Relaxed structures from a DFT study of these cases:
- the reaction N-H* + HfCl4 → N-HfCl3* + HCl at a full inhibitor layer of acetylacetone (enol) (bound by Hacac + NH2* → C5H7O2* + NH3; 3.4 per nm²), less one molecule per cell, on amorphous Si3N4 with 4.3 NH2 and 4.3 NH per nm²
- HfCl4 adsorbed on a full inhibitor layer of acetylacetone (enol) (bound by Hacac + NH2* → C5H7O2* + NH3; 3.4 per nm²), less one molecule per cell, on amorphous Si3N4 with 4.3 NH2 and 4.3 NH per nm²
- the reaction N-H* + HfCl4 → N-HfCl3* + HCl at a full inhibitor layer of acetylacetone (enol) (bound by Hacac + NH2* → C5H7O2* + NH3; 3.4 per nm²) on amorphous Si3N4 with 4.3 NH2 and 4.3 NH per nm²
- the reaction [C5H7O2]* + HfCl4 → Cl* + [C5H7O2]HfCl3 at a full inhibitor layer of acetylacetone (enol) (bound by Hacac + NH2* → C5H7O2* + NH3; 3.4 per nm²), less one molecule per cell, on amorphous Si3N4 with 4.3 NH2 and 4.3 NH per nm²
- HfCl4 adsorbed on a full inhibitor layer of acetylacetone (enol) (bound by Hacac + NH2* → C5H7O2* + NH3; 3.4 per nm²) on amorphous Si3N4 with 4.3 NH2 and 4.3 NH per nm²
- the reaction [C5H7O2]* + HfCl4 → Cl* + [C5H7O2]HfCl3 at a full inhibitor layer of acetylacetone (enol) (bound by Hacac + NH2* → C5H7O2* + NH3; 3.4 per nm²) on amorphous Si3N4 with 4.3 NH2 and 4.3 NH per nm²

They can include metastable forms and reference structures, such as a clean host or a free molecule. Learned potentials proposed many of the starting structures, and made any amorphous part.

A slab (C15H43N43O6Si31), relaxed in r2SCAN+rVV10 with the first 39 atoms held:
138
Lattice="10.7284 0 0 0.5929 10.8538 0 0 0 27.5" pbc="T T F"
H 2.188 4.547 6
H 5.754 2.33 6.18
H 10.494 4.261 6.169
H 3.997 7.335 6.398
H 6.981 8.052 6.417
H 3.483 2.948 6.589
H 6.258 10.457 6.727
H 5.228 4.859 6.786
Si 1.007 4.577 6.898
H 1.956 8.568 7.009
H 10.335 1.802 7.178
N 3.734 6.919 7.282
Si 5.192 1.868 7.478
N 3.711 2.662 7.536
N 8.811 6.255 7.483
H 2.967 10.382 7.474
N 5.474 0.144 7.553
H 8.732 0.884 7.605
H 11.187 8.916 7.608
N 0.959 6.191 7.706
Si 7.428 7.49 7.714
N 8.138 0.096 7.828
Si 4.791 5.75 7.882
Si 2.231 7.385 7.867
N 10.335 8.554 8.019
N 1.193 3.546 8.275
Si 10.277 6.88 8.401
N 3.258 10.443 8.433
Si 10.619 2.415 8.501
N 6.178 6.616 8.522
Si 6.697 0.455 8.707
N 6.376 2.136 8.839
Si 2.889 3.427 8.774
Si 9.291 9.658 8.783
Si 8.696 4.95 8.914
N 7.897 8.588 8.904
N 9.094 3.269 8.985
N 3.942 4.813 9.137
N 2.371 7.853 9.543
Si 2.258 0.797 9.611
N 0.537 1.133 9.557
Si 3.486 9.263 9.632
Si 7.501 3.026 9.841
N 9.794 5.966 9.79
N 7.275 4.738 9.895
N 3.066 2.267 10.002
N 4.986 8.64 10.011
Si 6.644 8.918 10.039
Si 6.425 6.198 10.214
N 7.106 10.531 10.346
N 9.652 10.511 10.321
Si 3.931 5.097 10.825
N 3.425 10.568 10.798
Si 10.534 0.258 10.901
Si 1.962 7.077 11.109
N 7.051 7.585 11.088
N 5.012 6.293 11.238
N 2.311 5.347 11.316
N 7.802 2.45 11.456
Si 10.023 5.76 11.456
Si 8.427 10.341 11.515
Si 3.666 2.449 11.617
N 4.65 3.788 11.581
Si 4.701 7.954 11.622
N 0.972 9.684 11.637
N 11.102 7.063 11.742
N 10.516 4.123 11.811
N 3.037 7.992 12.142
N 4.747 1.268 12.236
Si 4.39 10.698 12.24
N 10.506 1.363 12.264
Si 9.444 2.77 12.297
H 5.156 3.995 12.439
Si 1.43 4.24 12.351
Si 10.644 8.572 12.441
N 8.957 8.864 12.385
Si 6.464 1.775 12.545
N 8.721 6.037 12.541
Si 7.915 7.517 12.53
N 2.227 2.711 12.594
N 5.29 9.277 12.599
N 7.398 0.392 12.906
Si 2.153 9.349 12.874
Si 1.288 1.373 13.206
H 8.547 5.324 13.241
N 2.958 10.829 13.302
H 5.223 9.033 13.594
H 7.811 10.658 13.709
N 6.213 2.906 13.805
H 3.7 6.099 13.759
N 9.053 3.183 13.914
O 1.241 4.883 13.896
O 6.959 7.568 13.915
N 0.871 8.781 13.89
H 3.844 4.362 14.072
H 7.028 3.384 14.174
H 9.735 3.736 14.437
H 8.781 2.404 14.499
H 5.518 2.699 14.506
C 3.532 5.316 14.503
H 0.995 8.093 14.623
O 0.809 1.616 14.78
H 9.477 0.104 14.921
C 2.091 5.239 14.857
O 4.335 8.28 15.012
H 9.304 8.453 14.974
H 3.485 1.571 15.113
H 9.16 6.708 15.203
C 7.309 7.763 15.194
H 4.146 5.532 15.374
C 8.756 7.675 15.514
C 1.527 1.215 15.858
C 9.32 0.206 15.997
C 2.879 1.829 15.987
H 2.781 2.918 16.02
O 10.121 4.805 16.041
C 1.653 5.522 16.114
C 4.957 8.181 16.072
H 9.233 1.272 16.217
C 6.392 8.017 16.173
H 9.005 10.537 16.295
C 0.311 5.365 16.639
H 8.947 7.816 16.575
C 1.045 0.323 16.748
C 11.085 10.477 16.746
H 2.404 5.888 16.803
H 3.386 1.485 16.887
H 6.807 8.082 17.171
H 3.154 8.451 17.205
C 4.206 8.232 17.382
O 10.956 9.449 17.405
H 1.71 0.024 17.549
H 4.302 7.275 17.903
C 10.815 5.943 18.014
H 10.951 7.029 17.983
H 4.639 8.985 18.046
H 9.811 5.705 18.358
H 0.823 5.552 18.721

A slab (C15H43N43O6Si31), relaxed in r2SCAN+rVV10 with the first 39 atoms held:
138
Lattice="10.7284 0 0 0.5929 10.8538 0 0 0 27.5" pbc="T T F"
H 2.188 4.547 6
H 5.754 2.33 6.18
H 10.494 4.261 6.169
H 3.997 7.335 6.398
H 6.981 8.052 6.417
H 3.483 2.948 6.589
H 6.258 10.457 6.727
H 5.228 4.859 6.786
Si 1.007 4.577 6.898
H 1.956 8.568 7.009
H 10.335 1.802 7.178
N 3.734 6.919 7.282
Si 5.192 1.868 7.478
N 3.711 2.662 7.536
N 8.811 6.255 7.483
H 2.967 10.382 7.474
N 5.474 0.144 7.553
H 8.732 0.884 7.605
H 11.187 8.916 7.608
N 0.959 6.191 7.706
Si 7.428 7.49 7.714
N 8.138 0.096 7.828
Si 4.791 5.75 7.882
Si 2.231 7.385 7.867
N 10.335 8.554 8.019
N 1.193 3.546 8.275
Si 10.277 6.88 8.401
N 3.258 10.443 8.433
Si 10.619 2.415 8.501
N 6.178 6.616 8.522
Si 6.697 0.455 8.707
N 6.376 2.136 8.839
Si 2.889 3.427 8.774
Si 9.291 9.658 8.783
Si 8.696 4.95 8.914
N 7.897 8.588 8.904
N 9.094 3.269 8.985
N 3.942 4.813 9.137
N 2.371 7.853 9.543
N 0.548 1.137 9.549
Si 2.267 0.796 9.614
Si 3.491 9.26 9.63
Si 7.499 3.025 9.842
N 9.781 5.976 9.792
N 7.274 4.739 9.893
N 3.068 2.27 10.008
N 4.985 8.625 10.005
Si 6.643 8.921 10.039
Si 6.425 6.196 10.216
N 7.106 10.533 10.337
N 9.652 10.539 10.3
Si 3.935 5.09 10.829
N 3.432 10.561 10.803
Si 10.535 0.266 10.881
Si 1.969 7.076 11.105
N 7.042 7.586 11.099
N 2.314 5.346 11.313
N 5.016 6.286 11.251
N 7.792 2.453 11.456
Si 10.018 5.765 11.451
Si 8.436 10.358 11.5
Si 3.661 2.45 11.629
N 4.645 3.788 11.606
Si 4.718 7.949 11.626
N 0.978 9.684 11.598
N 0.385 7.056 11.743
N 10.501 4.122 11.798
N 3.046 7.998 12.14
N 4.739 1.267 12.238
N 10.498 1.362 12.246
Si 9.427 2.768 12.291
Si 1.417 4.241 12.332
N 8.981 8.874 12.318
Si 4.382 10.707 12.257
Si 10.65 8.579 12.412
H 5.13 3.983 12.48
N 8.708 6.031 12.544
Si 7.954 7.536 12.515
Si 6.462 1.755 12.552
N 2.215 2.719 12.6
N 5.266 9.282 12.593
Si 2.145 9.365 12.841
N 7.394 0.374 12.897
Si 1.267 1.381 13.198
N 2.94 10.841 13.305
H 8.924 5.635 13.456
H 5.795 9.29 13.459
H 7.781 10.649 13.706
N 6.212 2.864 13.834
H 3.606 6.173 13.774
N 9.064 3.103 13.937
O 1.186 4.915 13.854
N 0.869 8.799 13.862
O 7.161 7.819 13.95
H 6.287 5.332 14.129
H 7.087 3.236 14.198
H 9.659 3.794 14.386
H 3.782 4.522 14.375
H 9.023 2.279 14.523
H 5.617 2.51 14.574
C 3.384 5.511 14.618
H 0.964 8.111 14.599
O 0.739 1.623 14.754
C 1.914 5.453 14.819
H 9.597 0.038 14.876
C 6.589 7.243 15.002
C 6.64 5.767 15.066
H 7.677 5.449 15.21
O 6.342 10.208 15.156
H 3.414 1.724 15.255
O 9.774 5.603 15.39
H 3.88 5.901 15.504
C 1.419 1.349 15.888
H 2.566 3.134 15.909
H 6.043 5.382 15.89
C 9.895 10.84 15.923
C 2.721 2.06 16.035
C 1.321 5.927 15.951
C 6.009 8.001 15.975
C 5.939 9.444 16.04
H 9.123 10.082 16.051
H 8.897 0.963 16.21
C 10.626 5.934 16.222
H 1.974 6.325 16.718
C 0.945 0.5 16.823
H 5.587 7.456 16.81
C 11.067 10.515 16.809
H 3.166 1.872 17.01
H 4.207 10.091 17.072
C 5.282 10.02 17.268
H 5.07 0.17 17.448
C 10.207 6.405 17.585
O 11.014 9.565 17.585
H 1.57 0.338 17.693
H 9.155 6.179 17.747
H 10.36 7.488 17.652
H 5.419 9.397 18.151
H 10.818 5.948 18.366

A slab (C15H43N43O6Si31), relaxed in r2SCAN+rVV10 with the first 39 atoms held:
138
Lattice="10.7284 0 0 0.5929 10.8538 0 0 0 27.5" pbc="T T F"
H 2.188 4.547 6
H 5.754 2.33 6.18
H 10.494 4.261 6.169
H 3.997 7.335 6.398
H 6.981 8.052 6.417
H 3.483 2.948 6.589
H 6.258 10.457 6.727
H 5.228 4.859 6.786
Si 1.007 4.577 6.898
H 1.956 8.568 7.009
H 10.335 1.802 7.178
N 3.734 6.919 7.282
Si 5.192 1.868 7.478
N 3.711 2.662 7.536
N 8.811 6.255 7.483
H 2.967 10.382 7.474
N 5.474 0.144 7.553
H 8.732 0.884 7.605
H 11.187 8.916 7.608
N 0.959 6.191 7.706
Si 7.428 7.49 7.714
N 8.138 0.096 7.828
Si 4.791 5.75 7.882
Si 2.231 7.385 7.867
N 10.335 8.554 8.019
N 1.193 3.546 8.275
Si 10.277 6.88 8.401
N 3.258 10.443 8.433
Si 10.619 2.415 8.501
N 6.178 6.616 8.522
Si 6.697 0.455 8.707
N 6.376 2.136 8.839
Si 2.889 3.427 8.774
Si 9.291 9.658 8.783
Si 8.696 4.95 8.914
N 7.897 8.588 8.904
N 9.094 3.269 8.985
N 3.942 4.813 9.137
N 2.371 7.853 9.543
N 0.536 1.125 9.546
Si 2.256 0.796 9.61
Si 3.486 9.263 9.633
Si 7.5 3.029 9.84
N 9.793 5.966 9.791
N 7.274 4.741 9.889
N 3.063 2.267 10.003
N 4.986 8.642 10.015
Si 6.645 8.922 10.041
Si 6.428 6.2 10.213
N 9.653 10.489 10.319
N 7.111 10.533 10.355
Si 3.937 5.092 10.826
N 3.42 10.567 10.803
Si 10.531 0.248 10.889
Si 1.965 7.07 11.106
N 7.052 7.587 11.091
N 5.016 6.292 11.238
N 2.316 5.341 11.313
N 7.797 2.468 11.451
Si 10.024 5.755 11.455
Si 8.432 10.318 11.526
Si 3.673 2.446 11.616
N 4.654 3.786 11.587
Si 4.7 7.949 11.623
N 0.973 9.682 11.646
N 11.108 7.051 11.746
N 10.517 4.121 11.81
N 3.037 7.984 12.141
N 4.752 1.264 12.227
N 10.507 1.361 12.235
Si 4.393 10.699 12.243
Si 9.439 2.763 12.293
Si 1.431 4.234 12.341
H 5.168 3.985 12.444
Si 10.657 8.561 12.446
N 8.976 8.847 12.389
Si 6.475 1.761 12.546
N 8.721 6.03 12.542
Si 7.925 7.515 12.525
N 2.228 2.707 12.594
N 5.283 9.273 12.597
N 7.371 0.355 12.89
Si 2.157 9.343 12.873
Si 1.28 1.368 13.182
H 8.523 5.313 13.231
N 2.955 10.829 13.313
H 5.27 9.042 13.592
H 7.641 0.053 13.815
N 6.232 2.881 13.817
H 3.737 5.991 13.775
N 9.06 3.131 13.922
O 1.252 4.884 13.895
O 6.978 7.573 13.922
N 0.889 8.754 13.897
H 3.851 4.26 14.111
H 7.089 3.282 14.195
H 9.694 3.771 14.397
H 8.968 2.309 14.519
H 5.573 2.616 14.535
C 3.55 5.223 14.529
H 1.038 8.012 14.57
O 0.725 1.657 14.718
C 2.104 5.177 14.867
H 9.295 6.948 15.005
O 4.354 8.186 15.02
H 9.25 8.716 15.118
C 7.339 7.79 15.186
H 4.16 5.442 15.401
H 3.208 1.001 15.534
C 8.796 7.79 15.489
O 8.993 0.594 15.603
C 1.154 1.308 15.924
H 2.797 2.647 16.032
O 10.07 4.941 15.976
C 1.664 5.425 16.136
C 4.992 8.18 16.074
C 2.589 1.589 16.218
C 6.424 8.021 16.175
C 9.656 0.356 16.61
C 0.312 5.31 16.633
H 8.968 7.722 16.561
C 0.309 0.75 16.83
H 2.426 5.707 16.852
H 2.846 1.343 17.246
H 6.843 8.118 17.169
H 3.206 8.567 17.185
C 4.256 8.365 17.385
H 8.588 10.204 17.52
H 0.73 0.519 17.801
C 9.625 10.435 17.753
H 10.18 9.508 17.924
H 4.349 7.465 18
H 4.692 9.186 17.96
C 10.86 5.661 18.099
H 9.8 5.697 18.34
H 0.61 6.613 18.34
H 9.086 0.16 18.679
H 0.61 4.897 18.718

A slab (C15Cl3H42HfN43O6Si31), relaxed in r2SCAN+rVV10 with the first 39 atoms held:
141
Lattice="10.7284 0 0 0.5929 10.8538 0 0 0 27.5" pbc="T T F"
H 2.188 4.547 6
H 5.754 2.33 6.18
H 10.494 4.261 6.169
H 3.997 7.335 6.398
H 6.981 8.052 6.417
H 3.483 2.948 6.589
H 6.258 10.457 6.727
H 5.228 4.859 6.786
Si 1.007 4.577 6.898
H 1.956 8.568 7.009
H 10.335 1.802 7.178
N 3.734 6.919 7.282
Si 5.192 1.868 7.478
N 3.711 2.662 7.536
N 8.811 6.255 7.483
H 2.967 10.382 7.474
N 5.474 0.144 7.553
H 8.732 0.884 7.605
H 11.187 8.916 7.608
N 0.959 6.191 7.706
Si 7.428 7.49 7.714
N 8.138 0.096 7.828
Si 4.791 5.75 7.882
Si 2.231 7.385 7.867
N 10.335 8.554 8.019
N 1.193 3.546 8.275
Si 10.277 6.88 8.401
N 3.258 10.443 8.433
Si 10.619 2.415 8.501
N 6.178 6.616 8.522
Si 6.697 0.455 8.707
N 6.376 2.136 8.839
Si 2.889 3.427 8.774
Si 9.291 9.658 8.783
Si 8.696 4.95 8.914
N 7.897 8.588 8.904
N 9.094 3.269 8.985
N 3.942 4.813 9.137
N 2.371 7.853 9.543
Si 2.289 0.811 9.609
N 0.571 1.16 9.557
Si 3.484 9.265 9.633
N 9.798 5.965 9.785
Si 7.486 3.029 9.86
N 7.283 4.747 9.916
N 3.094 2.285 10.018
N 4.987 8.652 9.989
Si 6.636 8.932 10.031
Si 6.41 6.205 10.216
N 7.123 10.538 10.33
N 9.679 10.579 10.273
Si 3.925 5.074 10.833
N 3.449 10.579 10.791
Si 10.57 0.265 10.875
Si 1.992 7.06 11.106
N 6.979 7.612 11.127
N 4.977 6.299 11.186
N 2.303 5.317 11.352
N 7.766 2.468 11.504
Si 10.015 5.77 11.451
Si 8.469 10.349 11.454
Si 3.685 2.465 11.645
N 4.672 3.804 11.649
Si 4.741 7.956 11.61
N 1.017 9.676 11.562
N 0.409 7.035 11.735
N 10.441 4.091 11.79
N 3.063 7.986 12.129
N 4.756 1.272 12.244
N 9.038 8.862 12.212
Si 4.402 10.705 12.239
N 10.519 1.35 12.266
Si 9.404 2.721 12.258
Si 1.37 4.214 12.344
Si 10.693 8.571 12.367
H 5.087 4.129 12.523
Si 7.949 7.606 12.514
N 2.218 2.727 12.602
N 8.772 6.129 12.564
N 5.279 9.291 12.588
Si 6.469 1.694 12.666
Si 2.184 9.358 12.823
N 7.451 0.322 12.876
H 8.285 5.368 13.013
Si 1.302 1.369 13.214
N 2.964 10.838 13.283
H 5.276 9.062 13.593
H 7.908 10.577 13.68
N 0.893 8.806 13.821
O 0.909 4.767 13.9
O 7.143 8.005 13.914
N 9.004 2.854 13.997
Cl 6.202 5.416 14.048
N 6.314 2.422 14.201
H 3.024 6.464 14.162
H 8.93 1.877 14.294
H 5.339 2.401 14.494
H 9.837 3.212 14.463
H 3.448 4.8 14.543
H 0.97 8.2 14.626
O 0.884 1.635 14.803
C 2.876 5.662 14.897
H 9.403 7.09 14.866
H 9.471 8.83 14.944
H 3.45 2.197 14.977
C 1.441 5.309 14.972
H 10.31 10.637 14.997
O 4.579 8.416 15.11
C 7.542 8.036 15.188
Hf 7.31 3.736 15.421
C 9.003 7.957 15.392
O 9.175 4.916 15.588
C 1.739 1.257 15.813
C 2.95 2.106 15.946
H 3.282 5.984 15.851
C 0.696 5.536 16.114
C 10.354 10.787 16.079
H 2.666 3.118 16.248
C 5.217 8.231 16.15
C 6.664 8.156 16.217
H 9.739 0.998 16.271
C 10.05 5.302 16.42
H 9.29 7.929 16.439
C 1.494 0.198 16.604
C 0.902 10.197 16.602
H 9.498 10.317 16.557
H 3.647 1.713 16.681
H 1.261 5.97 16.929
Cl 5.538 4.273 16.985
O 0.945 9.067 17.083
H 7.102 8.138 17.208
Cl 8.218 2.495 17.273
H 3.419 8.215 17.321
H 2.863 10.772 17.306
C 4.489 8.06 17.457
C 9.635 5.562 17.834
H 4.682 7.056 17.848
H 8.553 5.666 17.906
H 10.139 6.445 18.23
H 4.874 8.763 18.202
H 9.93 4.705 18.447

A slab (C15H43N43O6Si31), relaxed in r2SCAN+rVV10 with the first 39 atoms held:
138
Lattice="10.7284 0 0 0.5929 10.8538 0 0 0 27.5" pbc="T T F"
H 2.188 4.547 6
H 5.754 2.33 6.18
H 10.494 4.261 6.169
H 3.997 7.335 6.398
H 6.981 8.052 6.417
H 3.483 2.948 6.589
H 6.258 10.457 6.727
H 5.228 4.859 6.786
Si 1.007 4.577 6.898
H 1.956 8.568 7.009
H 10.335 1.802 7.178
N 3.734 6.919 7.282
Si 5.192 1.868 7.478
N 3.711 2.662 7.536
N 8.811 6.255 7.483
H 2.967 10.382 7.474
N 5.474 0.144 7.553
H 8.732 0.884 7.605
H 11.187 8.916 7.608
N 0.959 6.191 7.706
Si 7.428 7.49 7.714
N 8.138 0.096 7.828
Si 4.791 5.75 7.882
Si 2.231 7.385 7.867
N 10.335 8.554 8.019
N 1.193 3.546 8.275
Si 10.277 6.88 8.401
N 3.258 10.443 8.433
Si 10.619 2.415 8.501
N 6.178 6.616 8.522
Si 6.697 0.455 8.707
N 6.376 2.136 8.839
Si 2.889 3.427 8.774
Si 9.291 9.658 8.783
Si 8.696 4.95 8.914
N 7.897 8.588 8.904
N 9.094 3.269 8.985
N 3.942 4.813 9.137
N 2.371 7.853 9.543
N 0.536 1.125 9.546
Si 2.257 0.796 9.61
Si 3.486 9.263 9.633
Si 7.5 3.029 9.84
N 9.792 5.968 9.791
N 7.274 4.741 9.889
N 3.063 2.267 10.004
N 4.986 8.642 10.015
Si 6.646 8.922 10.042
Si 6.428 6.2 10.213
N 9.653 10.49 10.318
N 7.111 10.533 10.355
Si 3.937 5.092 10.826
N 3.42 10.567 10.803
Si 10.531 0.248 10.889
Si 1.964 7.07 11.106
N 7.053 7.587 11.092
N 5.016 6.292 11.238
N 2.316 5.341 11.312
N 7.797 2.467 11.451
Si 10.023 5.756 11.456
Si 8.432 10.319 11.525
Si 3.672 2.447 11.617
N 4.653 3.787 11.589
Si 4.7 7.949 11.622
N 0.973 9.683 11.646
N 11.108 7.052 11.747
N 10.517 4.122 11.809
N 3.037 7.984 12.14
N 4.751 1.265 12.228
N 10.506 1.362 12.234
Si 4.393 10.7 12.242
Si 9.438 2.764 12.292
Si 1.43 4.235 12.339
H 5.164 3.985 12.447
Si 10.656 8.562 12.446
N 8.976 8.849 12.388
Si 6.475 1.762 12.546
N 8.718 6.029 12.543
Si 7.925 7.516 12.527
N 2.227 2.708 12.595
N 5.283 9.274 12.595
N 7.372 0.357 12.889
Si 2.158 9.343 12.871
Si 1.279 1.369 13.18
H 8.541 5.324 13.249
N 2.954 10.829 13.313
H 5.278 9.044 13.589
H 7.634 0.048 13.814
N 6.231 2.882 13.818
H 3.739 5.979 13.769
N 9.062 3.13 13.922
O 1.253 4.886 13.892
O 6.983 7.579 13.927
N 0.889 8.756 13.898
H 3.854 4.252 14.125
H 7.09 3.282 14.193
H 9.693 3.776 14.394
H 8.974 2.308 14.52
H 5.582 2.606 14.541
C 3.55 5.219 14.531
H 1.039 8.013 14.569
O 0.726 1.656 14.72
C 2.103 5.177 14.866
H 9.302 7.007 15.018
O 4.348 8.172 15.012
H 9.255 8.774 15.118
C 7.342 7.846 15.182
H 4.157 5.449 15.403
H 3.209 0.941 15.533
C 8.799 7.851 15.491
O 8.988 0.606 15.608
C 1.159 1.288 15.919
O 10.06 4.979 15.949
H 2.822 2.602 16.003
C 1.661 5.418 16.135
C 4.994 8.262 16.057
C 2.598 1.55 16.207
C 6.428 8.124 16.16
C 9.651 0.366 16.615
C 0.305 5.304 16.624
H 8.964 7.794 16.565
C 0.314 0.728 16.824
H 2.422 5.684 16.858
H 6.851 8.28 17.145
H 3.209 8.722 17.145
H 2.851 1.317 17.24
C 4.264 8.552 17.354
H 8.576 10.227 17.529
H 0.736 0.488 17.792
H 4.691 9.428 17.848
C 9.606 10.482 17.774
H 4.374 7.712 18.046
H 10.169 9.574 18.005
C 10.855 5.6 18.101
H 9.8 5.557 18.36
H 0.537 6.582 18.352
H 9.032 0.254 18.67
H 0.675 4.865 18.696

A slab (C15Cl4H43HfN43O6Si31), relaxed in r2SCAN+rVV10 with the first 39 atoms held:
143
Lattice="10.7284 0 0 0.5929 10.8538 0 0 0 27.5" pbc="T T F"
H 2.188 4.547 6
H 5.754 2.33 6.18
H 10.494 4.261 6.169
H 3.997 7.335 6.398
H 6.981 8.052 6.417
H 3.483 2.948 6.589
H 6.258 10.457 6.727
H 5.228 4.859 6.786
Si 1.007 4.577 6.898
H 1.956 8.568 7.009
H 10.335 1.802 7.178
N 3.734 6.919 7.282
Si 5.192 1.868 7.478
N 3.711 2.662 7.536
N 8.811 6.255 7.483
H 2.967 10.382 7.474
N 5.474 0.144 7.553
H 8.732 0.884 7.605
H 11.187 8.916 7.608
N 0.959 6.191 7.706
Si 7.428 7.49 7.714
N 8.138 0.096 7.828
Si 4.791 5.75 7.882
Si 2.231 7.385 7.867
N 10.335 8.554 8.019
N 1.193 3.546 8.275
Si 10.277 6.88 8.401
N 3.258 10.443 8.433
Si 10.619 2.415 8.501
N 6.178 6.616 8.522
Si 6.697 0.455 8.707
N 6.376 2.136 8.839
Si 2.889 3.427 8.774
Si 9.291 9.658 8.783
Si 8.696 4.95 8.914
N 7.897 8.588 8.904
N 9.094 3.269 8.985
N 3.942 4.813 9.137
N 2.371 7.853 9.543
Si 2.249 0.792 9.617
N 0.526 1.132 9.572
Si 3.486 9.263 9.635
Si 7.504 3.022 9.839
N 9.807 5.959 9.777
N 7.274 4.736 9.893
N 3.065 2.26 9.996
N 4.982 8.642 10.031
Si 6.642 8.918 10.036
Si 6.418 6.191 10.206
N 7.104 10.528 10.346
N 9.644 10.496 10.338
Si 3.935 5.1 10.825
N 3.412 10.56 10.81
Si 10.524 0.253 10.922
Si 1.965 7.09 11.111
N 7.06 7.572 11.065
N 5.011 6.298 11.237
N 2.32 5.361 11.324
N 7.815 2.437 11.446
Si 10.06 5.741 11.429
Si 8.414 10.322 11.535
Si 3.679 2.449 11.604
N 4.657 3.789 11.569
Si 4.705 7.952 11.642
N 11.108 7.061 11.743
N 0.949 9.672 11.651
N 10.542 4.097 11.759
N 4.747 1.264 12.228
N 3.037 8.007 12.153
N 10.518 1.359 12.299
Si 9.45 2.765 12.271
Si 1.434 4.24 12.326
Si 4.384 10.704 12.255
H 5.179 3.964 12.429
N 8.932 8.826 12.407
Si 6.476 1.755 12.546
N 8.766 5.991 12.504
Si 7.941 7.447 12.484
Si 10.626 8.557 12.472
N 2.239 2.728 12.576
N 5.29 9.282 12.611
N 7.393 0.371 12.917
Si 2.131 9.362 12.874
Si 1.306 1.403 13.232
H 8.546 5.251 13.165
N 2.944 10.833 13.315
H 5.566 9.217 13.588
N 6.205 2.919 13.76
H 7.788 10.668 13.75
N 9.059 3.284 13.858
H 3.817 4.728 13.904
O 1.157 4.907 13.881
H 3.458 6.443 13.916
N 0.87 8.773 13.902
H 6.963 3.488 14.11
Cl 6.701 7.1 14.165
H 9.816 3.775 14.321
H 8.673 2.608 14.504
H 5.549 2.696 14.495
C 3.403 5.529 14.519
H 0.942 8.106 14.658
O 0.93 1.78 14.813
H 3.348 2.851 14.773
C 1.974 5.282 14.854
H 3.697 1.162 15.096
O 6.569 10.119 15.314
H 4.016 5.658 15.409
C 3.252 2.066 15.522
C 1.81 1.857 15.849
O 8.84 8.238 15.974
H 9.475 1.252 16.089
C 1.551 5.424 16.15
O 9.906 5.691 16.231
H 9.791 2.962 16.332
H 3.804 2.352 16.414
H 11.183 9.693 16.446
Cl 7.128 4.393 16.474
C 6.86 10.374 16.487
C 9.125 9.306 16.727
C 10.997 5.373 16.783
Hf 7.955 6.635 16.763
C 9.621 2.02 16.852
H 2.364 5.516 16.861
C 8.199 10.251 17.032
H 4.827 10.787 17.038
C 1.415 1.774 17.139
Cl 5.757 7.442 17.239
C 10.521 9.352 17.251
C 5.234 0.048 17.448
H 8.734 2.109 17.472
H 10.851 8.355 17.548
H 5.433 1.107 17.645
C 10.807 1.697 17.713
H 7.866 0.082 17.83
H 2.207 1.786 17.88
H 10.618 10.032 18.094
C 0.299 4.973 18.225
H 1.121 4.286 18.415
H 5.899 10.38 18.403
H 10.083 4.525 18.526
H 0.449 5.861 18.845
O 10.667 1.446 18.903
Cl 8.581 6.891 18.991
